Relaxed crystal structures

Fe2CoNi (P4/mmm), relaxed in r2SCAN:
{"group": "P4/mmm", "cell": {"a": 2.878, "c": 5.531}, "sites": [["Co", "1a", 0, 0, 0], ["Ni", "1b", 0, 0, 0.5], ["Fe", "2h", 0.5, 0.5, 0.2492]]}

Fe2CoPt (P4/mmm), relaxed in r2SCAN:
{"group": "P4/mmm", "cell": {"a": 2.803, "c": 6.461}, "sites": [["Co", "1a", 0, 0, 0], ["Pt", "1b", 0, 0, 0.5], ["Fe", "2h", 0.5, 0.5, 0.226]]}

Fe2CoNi (Pmmm), relaxed in r2SCAN:
{"group": "Pmmm", "cell": {"a": 3.033, "b": 2.744, "c": 5.505}, "sites": [["Co", "1a", 0, 0, 0], ["Ni", "1c", 0, 0, 0.5], ["Fe", "2t", 0.5, 0.5, 0.2485]]}

Fe2CoNi (Pmmm), relaxed in r2SCAN:
{"group": "Pmmm", "cell": {"a": 2.989, "b": 2.79, "c": 10.985}, "sites": [["Fe", "1a", 0, 0, 0], ["Fe", "1c", 0, 0, 0.5], ["Fe", "2q", 0, 0, 0.2512], ["Co", "2t", 0.5, 0.5, 0.1276], ["Ni", "2t", 0.5, 0.5, 0.3782]]}

Fe2CoNi (P2/m), relaxed in r2SCAN:
{"group": "P2/m", "cell": {"a": 4.097, "b": 2.758, "c": 8.128, "beta": 95.02}, "sites": [["Fe", "2m", 0.2708, 0, 0.1203], ["Fe", "2m", 0.8006, 0, 0.384], ["Co", "2n", 0.7723, 0.5, 0.1276], ["Ni", "2n", 0.3059, 0.5, 0.3659]]}

Fe2CoNi (P2/m), relaxed in r2SCAN:
{"group": "P2/m", "cell": {"a": 4.115, "b": 2.733, "c": 12.257, "beta": 96.16}, "sites": [["Fe", "1a", 0, 0, 0], ["Co", "1e", 0.5, 0.5, 0], ["Fe", "2m", 0.5528, 0, 0.1644], ["Co", "2n", 0.054, 0.5, 0.1678], ["Fe", "2m", 0.0946, 0, 0.3373], ["Ni", "2n", 0.597, 0.5, 0.3279], ["Fe", "1g", 0.5, 0, 0.5], ["Ni", "1f", 0, 0.5, 0.5]]}

Fe2CoRh (P4/mmm), relaxed in r2SCAN:
{"group": "P4/mmm", "cell": {"a": 2.911, "c": 5.866}, "sites": [["Co", "1a", 0, 0, 0], ["Rh", "1b", 0, 0, 0.5], ["Fe", "2h", 0.5, 0.5, 0.235]]}

Fe2CoRh (Pmma), relaxed in r2SCAN:
{"group": "Pmma", "cell": {"a": 4.138, "b": 2.926, "c": 8.25}, "sites": [["Fe", "2e", 0.25, 0, 0.1154], ["Fe", "2e", 0.25, 0, 0.6357], ["Co", "2f", 0.25, 0.5, 0.8771], ["Rh", "2f", 0.25, 0.5, 0.3731]]}
